Relaxed structures: amorphous Si62Ca29P9 oxide

A learned potential made each cell by melting and quenching, and DFT then relaxed it at 0 K.

A cell of the glass, with its volume free (Ca10O64P4Si22), relaxed in r2SCAN+rVV10:
100
Lattice="11.1264 0 0 0 11.1264 0 0 0 11.1264" pbc="T T T"
O 4.085 6.449 0.104
O 9.577 7.287 0.079
Si 10.187 8.794 0.08
O 6.526 10.854 0.145
O 9.149 10.007 0.289
O 7.941 3.138 0.576
Ca 2.326 7.767 0.656
O 0.961 4.32 0.86
Si 4.867 5.345 0.914
O 3.395 9.71 0.961
Si 7.829 10.556 1.013
O 2.509 1.042 1.416
O 0.1 8.744 1.382
Ca 5.212 8.433 1.59
O 8.1 0.777 1.832
O 4.033 4.275 1.819
Si 7.552 2.294 1.905
O 5.899 6.132 1.972
O 7.475 9.265 2.007
O 5.971 2.498 2.145
Si 3.069 10.815 2.059
O 9.949 4.684 2.237
P 0.37 4.82 2.18
O 0.566 6.372 2.231
O 3.346 7.489 2.672
Si 10.955 7.801 2.683
O 9.333 7.62 2.804
Si 4.877 3.431 2.92
O 4.411 10.978 3.071
O 8.358 2.882 3.163
O 1.905 10.44 3.199
Ca 1.423 1.756 3.338
O 1.038 4.075 3.282
P 8.156 8.578 3.277
Si 8.911 4.333 3.519
Si 6.237 6.048 3.611
O 3.912 2.357 3.663
O 7.788 5.435 3.734
O 7.007 7.702 3.702
O 5.534 4.477 3.97
O 0.549 8.328 3.983
O 8.724 9.624 4.131
Si 3.443 7.23 4.245
Si 4.594 0.96 4.256
Si 1.623 9.491 4.533
O 6.138 1.138 4.65
O 5.049 6.794 4.561
O 9.857 4.181 4.801
O 2.63 6.073 4.985
O 3.012 8.699 4.976
O 1.276 2.088 5.537
O 3.647 0.755 5.572
Ca 1.275 4.447 5.625
O 0.945 10.346 5.649
O 8.478 0.978 6.115
Si 6.916 1.081 6.12
Ca 9.745 10.25 6.089
O 9.973 6.218 6.223
Ca 4.392 5.211 6.253
Si 2.676 1.925 6.376
O 3.248 3.42 6.363
Si 9.578 4.597 6.37
O 6.159 10.805 6.709
O 8.07 4.314 6.776
O 7.956 8.97 6.802
O 6.309 2.373 6.937
O 10.685 3.874 7.226
Ca 3.629 10.201 7.321
O 11.039 8.47 7.389
P 6.73 9.503 7.437
Si 10.653 6.928 7.506
O 5.514 8.58 7.545
Si 6.861 3.707 7.691
O 0.955 6.093 7.664
O 2.441 1.273 7.822
Ca 0.101 1.81 7.825
O 5.849 4.919 7.891
O 10.614 10.894 8.107
O 3.332 6.188 8.264
Si 0.4 9.652 8.488
O 9.592 6.696 8.695
O 1.964 9.829 8.708
P 1.972 6.015 8.871
O 7.062 10.028 8.879
O 7.387 3.222 9.172
Ca 5.342 6.772 9.198
O 1.813 4.556 9.44
O 4.563 10.845 9.411
O 1.492 6.953 9.922
O 11.042 9.091 9.946
Si 5.812 10.06 9.997
Ca 2.585 0.61 10.066
O 0.602 2.36 10.089
Si 9.409 6.062 10.15
O 10.378 4.783 10.261
Si 0.611 3.901 10.379
O 7.906 5.518 10.377
O 5.661 8.554 10.533
Si 7.237 4.035 10.551
O 5.728 4.443 10.973

A cell of the glass, with its volume free (Ca11O62P2Si23), relaxed in r2SCAN+rVV10:
98
Lattice="11.0839 0 0 0 11.0839 0 0 0 11.0839" pbc="T T T"
O 1.668 5.4 0.058
Si 3.937 10.662 0.144
O 7.119 1.803 0.36
Ca 10.472 10.058 0.357
Ca 1.729 2.469 0.556
Ca 9.02 3.096 0.627
Ca 5.817 4.027 0.569
O 8.063 9.452 0.602
Si 0.185 5.248 0.721
O 3.591 3.554 1.284
O 0.032 3.795 1.335
O 4.252 7.816 1.573
O 11.056 6.482 1.726
O 4.054 10.279 1.753
Ca 7.505 0.048 1.945
O 7.564 3.83 2.197
O 0.121 8.924 2.451
O 9.754 11.04 2.466
P 4.302 9.006 2.61
Si 3.684 3.267 2.843
O 5.797 9.193 3.043
O 3.113 1.717 3.093
Si 0.189 7.349 3.066
O 5.22 3.501 3.26
Si 10.849 10.279 3.321
O 6.876 1.471 3.433
Si 6.797 3.082 3.358
O 1.146 11.07 3.585
O 2.783 4.202 3.833
O 3.459 8.865 3.797
O 9.849 7.21 3.936
O 1.391 7.132 4.028
Si 2.135 1.076 4.237
O 7.925 9.004 4.175
Si 6.358 8.929 4.622
O 1.233 2.293 4.804
Si 9.259 8.397 4.809
O 10.318 9.687 4.805
O 7.211 3.481 4.897
Si 1.756 3.829 5.013
O 0.387 4.692 4.95
O 5.962 7.435 5.065
O 2.933 0.446 5.488
Ca 6.68 1.151 5.593
Ca 2.541 7.75 5.728
O 6.049 10.085 5.658
O 9.091 4.74 6.097
Si 7.586 4.241 6.255
Si 10.674 4.857 6.331
O 4.815 2.119 6.409
O 8.985 8.089 6.405
O 2.411 3.974 6.495
O 4.048 6.184 6.481
Si 5.54 6.75 6.528
O 6.489 5.352 6.639
Si 3.647 1.11 6.826
O 8.6 0.788 6.912
O 10.874 6.38 6.87
Ca 10.198 10.27 7.09
O 7.434 3.105 7.415
O 0.141 3.814 7.439
O 1.409 9.082 7.487
Ca 4.637 4.025 7.604
Si 9.653 7.159 7.599
O 2.471 1.902 7.734
O 5.811 7.731 7.728
O 4.057 10.989 7.793
Si 1.67 3.373 7.985
Ca 5.952 9.85 8.002
Si 8.167 1.793 8.081
O 8.723 6.161 8.449
O 11.035 0.418 8.595
O 10.35 8.215 8.603
Si 0.917 8.337 8.842
O 6.981 0.985 8.879
O 2.669 4.471 8.895
Ca 2.105 10.888 8.893
O 1.665 6.893 8.953
O 9.292 2.35 9.117
O 7.716 9.112 9.249
O 0.92 2.736 9.438
Si 10.745 1.675 9.528
O 5.241 2.787 9.792
Si 2.467 5.807 9.82
Si 8.699 5.793 10.055
Si 6.129 1.522 10.198
O 1.028 9.214 10.164
O 3.924 6.46 10.339
O 7.641 4.712 10.481
O 3.864 9.186 10.451
O 10.189 5.367 10.558
P 7.603 8.506 10.602
O 5.356 0.136 10.694
O 8.484 7.25 10.802
O 6.142 7.936 10.882
O 2.7 0.504 10.968
Si 4.523 7.815 11.005
O 10.626 1.267 11.081

A cell of the glass, with its volume free (Ca10O64P4Si22), relaxed in r2SCAN+rVV10:
100
Lattice="11.0475 0 0 0 11.0475 0 0 0 11.0475" pbc="T T T"
O 4.729 2.224 0.051
O 0.51 8.12 0.116
O 10.639 10.822 0.211
Si 3.213 2.7 0.313
Si 6.258 2.711 0.278
O 6.189 0.019 0.419
O 6.129 4.347 0.426
Si 1.553 7.048 0.615
O 8.76 8.839 0.639
O 6.99 6.718 0.923
Ca 1.686 10 0.995
Si 9.673 10.092 1.242
Si 10.365 5.391 1.326
Si 6.097 5.515 1.53
O 0.898 5.814 1.498
Si 8.2 7.602 1.545
O 2.678 7.793 1.54
O 8.584 0.21 1.644
Si 6.985 0.48 1.74
O 6.789 2.1 1.717
O 4.589 6.024 1.779
O 2.867 2.867 1.93
O 9.414 6.579 1.873
O 3.085 0.266 1.956
O 10.041 4.035 2.145
Si 3.879 7.299 2.527
O 10.534 9.51 2.511
O 4.9 8.555 2.658
O 6.732 4.856 2.846
Si 2.924 1.488 2.896
O 7.552 8.293 2.87
O 6.414 10.716 3.011
Si 6.249 9.138 3.343
Si 10.047 3.714 3.75
O 1.843 9.4 3.784
O 1.608 1.627 3.87
O 4.167 1.691 3.933
O 3.355 6.808 3.943
O 10.081 2.103 3.972
Ca 2.352 4.775 4.008
Si 0.279 9.47 3.959
Si 7.089 4.294 4.308
O 8.678 4.218 4.468
O 0.233 4.387 4.479
Si 0.242 1.293 4.673
O 6.473 2.806 4.678
O 10.853 10.812 4.73
O 10.828 8.241 4.933
O 5.971 9.001 4.932
Si 4.967 2.343 5.137
Ca 3.426 8.77 5.217
O 6.408 5.344 5.336
O 8.528 8.897 5.449
O 4.249 3.8 5.497
O 1.895 5.593 6.087
P 9.721 8.107 6.051
O 0.501 1.693 6.235
O 9.415 6.659 6.203
Si 7.065 9.272 6.183
Si 5.296 4.782 6.376
O 5.024 1.411 6.451
O 7.145 10.77 6.649
Ca 10.736 4.977 6.702
O 4.34 6.107 6.69
O 4.139 9.934 7.05
P 2.817 6.087 7.144
O 6.809 8.164 7.316
O 10.18 8.77 7.36
O 2.601 7.548 7.514
Si 4.428 0.356 7.585
O 5.963 3.993 7.568
Ca 7.266 1.633 7.705
P 11.045 2.006 7.68
O 9.547 1.833 7.796
O 3.085 1.105 8.137
O 0.547 3.329 8.061
O 2.768 5.105 8.329
Ca 4.867 8.13 8.435
O 9.113 4.577 8.561
O 0.55 0.892 8.663
O 10.966 6.269 8.772
O 5.471 0.429 8.863
Ca 0.905 8.393 8.915
Ca 8.318 8.738 8.965
Si 2.076 0.661 9.324
Ca 6.901 4.997 9.315
P 9.736 5.667 9.411
O 7.964 10.978 9.495
O 4.854 6.053 9.595
Si 3.405 5.458 9.83
O 8.638 6.665 9.768
O 6.195 9.061 9.847
O 2.177 10.181 9.757
Si 6.436 10.626 9.922
O 7.284 2.571 10.102
Ca 9.418 1.425 10.218
O 2.377 6.608 10.339
O 2.18 1.703 10.591
O 3.103 4.187 10.752
O 10.133 4.984 10.811

A cell of the glass, with its volume free (Ca11O65P4Si22), relaxed in r2SCAN+rVV10:
102
Lattice="11.239 0 0 0 11.239 0 0 0 11.239" pbc="T T T"
O 7.99 8.434 0.205
O 2.747 9.193 0.247
Si 6.586 3.159 0.264
O 4.895 3.178 0.408
O 4.394 11.211 0.49
O 6.447 6.376 0.571
O 1.057 6.709 0.702
O 5.3 8.717 0.855
P 10.821 6.428 0.974
O 10.557 4.937 1.117
Si 6.69 7.911 1.053
O 2.736 2.221 1.523
O 8.775 0.084 1.648
Ca 0.607 3.129 1.636
O 7.239 3.711 1.573
Si 3.923 3.294 1.728
O 10.087 7.183 2.044
Ca 2.823 7.513 2.114
O 3.259 4.733 2.203
O 9.847 2.333 2.412
Ca 8.839 4.649 2.631
O 7.208 7.977 2.576
Ca 9.655 9.419 2.643
Ca 3.706 0.472 2.793
P 9.04 1.056 2.756
O 0.71 9.024 2.811
O 4.773 2.647 2.948
O 7.602 1.511 3.336
O 3.108 9.498 3.362
O 1.501 0.102 3.588
O 1.301 3.702 3.739
Si 2.493 4.779 3.767
O 4.88 7.434 3.754
P 1.614 9.821 3.757
O 9.779 0.343 3.888
O 2.118 6.338 4.022
Si 6.426 7.64 3.991
O 9.946 5.5 4.512
Ca 0.219 1.749 4.637
Si 4.616 2.929 4.569
O 7.203 6.329 4.643
Si 7.426 2.294 4.756
O 8.774 3.205 4.786
O 3.711 4.265 4.752
O 9.506 8.826 4.799
O 6.165 3.274 4.948
Ca 0.027 7.3 4.926
O 6.818 8.878 5.002
O 4.04 1.552 5.128
O 1.446 9.222 5.162
Ca 3.49 8.166 5.351
Si 9.496 4.431 5.579
Si 8.282 8.944 5.805
O 7.308 1.227 5.941
O 10.762 3.733 6.329
Si 7.524 6.273 6.257
O 1.155 0.718 6.396
O 9.822 1.02 6.63
O 8.399 4.974 6.652
O 8.307 7.594 6.74
O 8.19 10.186 6.845
Si 8.31 0.543 6.988
Ca 3.248 0.685 7.042
O 6.094 6.256 6.976
O 3.716 9.738 7.114
O 1.919 3.837 7.198
O 0.547 6.165 7.15
Si 0.45 4.593 7.35
Si 11.208 0.658 7.429
O 4.243 4.64 7.533
O 3.831 7.298 7.714
Si 4.87 6.08 7.959
O 10.925 10.493 8.198
P 3.06 3.925 8.27
Si 3.605 8.813 8.388
O 7.898 1.087 8.455
O 0.18 1.798 8.527
O 3.498 2.512 8.558
O 11.137 4.354 8.892
O 2.101 8.533 9.088
O 9.377 8.77 9.275
O 2.635 4.804 9.412
O 5.262 6.17 9.508
Ca 1.044 6.458 9.5
O 7.852 6.563 9.591
O 4.586 9.248 9.635
Si 10.234 10.11 9.599
O 2.304 11.068 9.587
Si 11.032 2.872 9.652
Si 8.439 1.369 9.971
O 9.475 2.625 10.071
O 6.819 4.203 10.243
Si 1.779 9.722 10.227
O 9.321 0.013 10.258
Si 6.611 5.776 10.3
Si 8.815 7.658 10.266
Ca 3.024 1.634 10.617
O 0.202 9.66 10.629
O 0.89 2.721 10.777
O 10.159 6.855 10.79
O 7.155 1.734 10.896
Si 4.332 9.718 11.211

A cell of the glass, with its volume free (Ca11O64P2Si24), relaxed in r2SCAN+rVV10:
101
Lattice="11.1012 0 0 0 11.1012 0 0 0 11.1012" pbc="T T T"
Ca 10.009 9.704 0.419
Si 10.307 1.752 0.569
O 10.549 7.403 0.697
O 8.806 5.637 0.804
O 10.086 3.346 0.937
O 5.433 8.687 0.875
O 1.656 5.307 1.03
O 2.989 7.314 1.033
Si 3.827 8.743 0.976
O 8.254 8.098 1.341
Si 4.619 3.976 1.447
Si 3.429 1.352 1.503
P 9.286 6.986 1.457
O 10.37 0.7 1.803
O 3.371 2.966 1.842
O 0.799 9.461 1.778
P 2.596 6.066 1.928
O 4.844 0.807 2.1
O 3.988 5.386 2.081
O 2.168 0.685 2.288
O 3.445 9.538 2.295
O 5.884 3.68 2.421
Si 1.966 10.206 2.535
O 9.504 6.742 2.96
O 1.989 6.457 3.251
Si 9.922 0.411 3.373
O 9.527 9.961 3.48
Si 5.314 0.379 3.607
O 8.783 1.575 3.581
Ca 0.115 8.182 3.596
Ca 7.569 8.615 3.569
O 6.319 10.296 3.772
Si 6.046 3.321 3.986
O 1.778 9.867 4.143
O 5.983 1.732 4.305
O 11.092 0.844 4.411
O 3.988 0.215 4.543
O 7.547 3.756 4.467
Si 8.879 2.786 4.658
O 10.092 3.805 4.694
O 1.831 2.805 4.841
O 4.94 4.081 4.888
Ca 1.145 4.812 4.993
Ca 8.848 5.672 5.287
O 6.966 6.97 5.269
Si 2.8 10.524 5.258
Si 1.012 1.617 5.438
O 10.747 6.87 5.501
O 8.61 1.997 6.117
O 3.406 9.346 6.123
O 1.939 0.444 6.151
O 1.975 7.094 6.363
Si 4.778 4.02 6.515
Si 6.149 6.727 6.621
O 4.608 7.207 6.62
Ca 6.495 0.851 6.74
O 0.129 2.006 6.771
Si 0.421 7.465 6.766
O 3.267 4.547 6.88
Si 3.244 7.958 6.887
O 0.296 9.072 6.936
O 5.906 5.127 7.07
Si 9.763 1.573 7.199
O 5.131 2.641 7.216
O 9.713 11.073 7.333
O 0.723 4.465 7.506
O 9.176 5.077 7.464
O 6.844 9.961 7.462
O 6.942 7.294 7.924
O 9.116 8.662 8.033
Si 10.321 9.725 8.008
Si 2.251 4.236 8.142
Si 10.532 5.222 8.227
O 0.056 6.787 8.225
Si 7.511 8.809 8.302
O 2.848 8.317 8.436
O 9.442 2.259 8.611
O 2.473 2.744 8.724
O 3.754 10.867 8.687
Ca 1.621 0.638 9.136
O 6.875 1.64 9.099
Si 3.784 9.402 9.278
Ca 4.621 1.819 9.353
O 2.376 5.244 9.383
O 11.028 10.008 9.422
Ca 6.306 4.943 9.456
O 5.139 8.574 9.454
Si 8.244 2.111 9.703
O 10.488 4.921 9.883
O 7.504 8.922 9.979
O 8.146 3.685 10.298
Ca 1.321 6.969 10.299
Si 6.22 8.108 10.625
O 0.491 1.69 10.759
O 6.361 6.556 10.759
O 3.077 9.365 10.77
O 8.922 1.23 10.913
Ca 2.01 3.417 10.911
O 3.25 1.263 11.029
O 4.868 3.856 10.976
Si 9.42 4.426 11.027

A cell of the glass, with its volume free (Ca10O64P4Si22), relaxed in r2SCAN+rVV10:
100
Lattice="11.4641 0 0 0 11.4641 0 0 0 11.4641" pbc="T T T"
Si 0.412 6.963 0.167
O 7.301 2.444 0.321
Ca 6.033 0.59 0.402
P 6.857 8.808 0.408
O 1.255 1.339 0.499
Si 7.536 3.991 0.639
O 9.167 4.359 0.623
O 9.737 10.749 0.701
O 1.527 6.007 0.913
O 11.05 7.893 1.101
O 4 6.948 1.218
O 6.902 10.069 1.296
O 7.084 7.633 1.362
Si 2.747 6.259 1.921
O 6.999 4.566 2.041
Si 1.094 1.477 2.132
Ca 9.456 9.021 2.052
O 4.682 11.291 2.188
O 11.049 1.184 2.514
O 1.521 2.992 2.548
O 3.42 4.831 2.475
Ca 5.709 6.302 2.527
O 2.136 0.458 2.826
O 4.038 2.266 2.861
Si 3.741 0.667 3.123
Si 2.966 3.439 3.13
O 2.25 7.017 3.267
Ca 5.806 9.699 3.331
O 9.434 10.899 3.638
Si 10.093 0.952 3.789
Ca 8.444 4.15 3.79
O 8.972 2.042 3.971
O 4.62 7.888 4.074
O 8.036 8.974 4.087
O 7.042 11.223 4.511
Si 3.212 7.325 4.556
O 3.986 0.293 4.71
O 10.036 5.239 4.71
P 8.297 10.352 4.663
O 2.903 3.527 4.767
O 11.004 0.874 5.133
O 3.521 5.848 5.284
O 1.159 5.127 5.392
O 6.985 3.704 5.608
O 2.275 8.091 5.623
P 2.586 4.704 5.746
Si 11.076 5.617 5.811
O 0.396 9.881 5.776
Ca 7.824 1.609 5.905
O 11.246 7.24 5.995
O 8.85 10.588 6.054
Si 3.364 0.247 6.203
O 1.826 0.682 6.204
Si 0.351 11.453 6.183
Si 0.841 8.407 6.298
O 6.112 6.041 6.531
O 3.414 10.194 6.78
Si 6.907 4.666 6.867
O 2.832 4.283 7.136
O 10.885 4.827 7.247
O 4.216 1.144 7.285
O 7.317 8.333 7.379
O 9.113 2.618 7.503
O 8.348 5.14 7.465
O 4.695 8.005 7.523
Si 6.185 7.292 7.579
O 11.238 0.12 7.688
O 6.852 0.865 7.762
Si 9.557 4.111 7.848
O 0.972 8.469 7.923
Si 4.158 9.431 7.987
Ca 7.882 10.222 8.087
O 6.18 4.02 8.274
Si 5.393 0.647 8.373
O 5.284 10.466 8.529
Ca 3.648 3.137 8.872
O 6.146 6.587 9.084
O 3.153 9.076 9.235
Si 11.157 11.207 9.235
Si 1.529 8.902 9.36
Ca 7.774 2.165 9.49
O 9.622 4.031 9.508
O 9.808 10.36 9.489
Si 5.921 5.053 9.578
O 5.162 1.47 9.723
O 1.754 2.404 9.762
O 0.962 10.362 9.763
O 4.395 4.931 10.035
O 11.069 1.15 10.096
O 7.719 0.017 10.328
Ca 4.085 7.218 10.508
O 1.363 7.762 10.488
P 0.687 2.083 10.727
O 6.982 4.765 10.75
O 10.996 5.877 10.779
Si 10.267 4.468 10.918
Si 8.866 10.502 10.899
O 5.637 8.744 11.003
O 8.161 8.954 10.96
O 11.396 3.298 11.287
